Relaxed structures: Fm-3m RbH(100) on F-43m CdSe(110)

3 cells of RbH(100) on 2 of CdSe(110), with [011] along [1-10]; the film is strained by +2.5% and −3.3% in the plane and +0.2% along its normal. The learned potential PET-MAD placed the film on the substrate, for up to three pairs of terminations. DFT then relaxed up to 6 Å on each side of the interface, with the rest of the substrate held and the rest of the film rigid, and the same atoms of each slab alone.

The interface (22 Cd, 21 H, 21 Rb and 22 Se atoms), relaxed in r2SCAN+rVV10:
86
Lattice="4.3211 0 0 0 12.2218 0 0 0 56" pbc="T T F"
Se 2.166 1.693 6.52
Se 2.166 7.804 6.52
Cd 0.005 0.479 7.252
Cd 0.005 6.59 7.252
Cd 2.165 3.071 8.744
Cd 2.165 9.182 8.744
Se 0.004 4.598 8.914
Se 0.004 10.708 8.914
Se 2.165 1.574 10.982
Se 2.165 7.685 10.982
Cd 0.005 0.041 11.071
Cd 0.005 6.152 11.071
Cd 2.161 3.056 13.176
Se 0 4.583 13.176
Cd 2.161 9.166 13.176
Se 0 10.694 13.176
Cd 0 0 15.337
Se 2.161 1.528 15.337
Cd 0 6.111 15.337
Se 2.161 7.639 15.337
Cd 2.161 3.056 17.497
Se 0 4.583 17.497
Cd 2.161 9.166 17.497
Se 0 10.694 17.497
Cd 0 0 19.658
Se 2.161 1.528 19.658
Cd 0 6.111 19.658
Se 2.161 7.639 19.658
Cd 2.161 3.056 21.819
Se 0 4.583 21.819
Cd 2.161 9.166 21.819
Se 0 10.694 21.819
Cd 4.318 0.106 23.871
Se 2.149 7.56 23.914
Se 2.156 1.631 24.048
Cd 4.309 6.034 24.05
Se 4.296 10.634 25.907
Cd 2.136 9.084 26.052
Cd 2.138 3.193 26.228
Se 4.299 4.706 26.358
Cd 4.271 0.332 27.579
Se 2.138 7.912 28.329
Se 2.112 1.527 28.355
Cd 4.293 6.412 28.519
H 4.244 5.706 30.195
Rb 2.012 3.936 30.799
Rb 1.597 8.707 31.442
Rb 1.795 0.306 31.605
H 4.079 2.31 31.768
H 3.832 10.48 31.788
H 1.76 8.317 34.448
Rb 3.949 2.334 34.542
H 1.768 0.244 34.624
H 1.791 4.412 34.57
Rb 3.939 6.304 34.593
Rb 3.915 10.471 34.605
Rb 1.773 0.241 37.543
H 3.933 2.278 37.543
Rb 1.773 4.315 37.543
H 3.933 6.352 37.543
Rb 1.773 8.389 37.543
H 3.933 10.426 37.543
H 1.773 0.241 40.528
Rb 3.933 2.278 40.528
H 1.773 4.315 40.528
Rb 3.933 6.352 40.528
H 1.773 8.389 40.528
Rb 3.933 10.426 40.528
Rb 1.773 0.241 43.513
H 3.933 2.278 43.513
Rb 1.773 4.315 43.513
H 3.933 6.352 43.513
Rb 1.773 8.389 43.513
H 3.933 10.426 43.513
H 1.771 0.244 46.508
Rb 3.943 2.287 46.495
H 1.771 4.318 46.508
Rb 3.943 6.361 46.495
H 1.771 8.392 46.508
Rb 3.943 10.435 46.495
H 3.927 2.275 49.404
H 3.927 6.349 49.404
H 3.927 10.423 49.404
Rb 1.772 0.24 49.48
Rb 1.772 4.314 49.48
Rb 1.772 8.388 49.48

The strained slab of Fm-3m RbH(100) alone (21 H and 21 Rb atoms), relaxed in r2SCAN+rVV10:
42
Lattice="4.3211 0 0 0 12.2218 0 0 0 32" pbc="T T F"
Rb 1.758 4.308 7.047
Rb 1.752 0.215 7.087
H 3.908 2.263 7.145
H 3.909 6.335 7.134
Rb 1.758 8.368 7.051
H 3.909 10.406 7.158
H 1.758 0.225 10.043
Rb 3.923 2.273 10.047
H 1.76 4.304 10.031
Rb 3.924 6.33 10.048
H 1.761 8.364 10.027
Rb 3.928 10.401 10.063
Rb 1.77 0.204 13.016
H 3.93 2.241 13.016
Rb 1.77 4.278 13.016
H 3.93 6.315 13.016
Rb 1.77 8.352 13.016
H 3.93 10.389 13.016
H 1.77 0.204 16.001
Rb 3.93 2.241 16.001
H 1.77 4.278 16.001
Rb 3.93 6.315 16.001
H 1.77 8.352 16.001
Rb 3.93 10.389 16.001
Rb 1.77 0.204 18.986
H 3.93 2.241 18.986
Rb 1.77 4.278 18.986
H 3.93 6.315 18.986
Rb 1.77 8.352 18.986
H 3.93 10.389 18.986
H 1.768 0.208 21.981
Rb 3.94 2.25 21.968
H 1.768 4.282 21.981
Rb 3.94 6.324 21.968
H 1.768 8.355 21.981
Rb 3.94 10.398 21.968
H 3.924 2.238 24.877
H 3.924 6.312 24.877
H 3.924 10.386 24.877
Rb 1.769 0.203 24.953
Rb 1.769 4.277 24.953
Rb 1.769 8.351 24.953
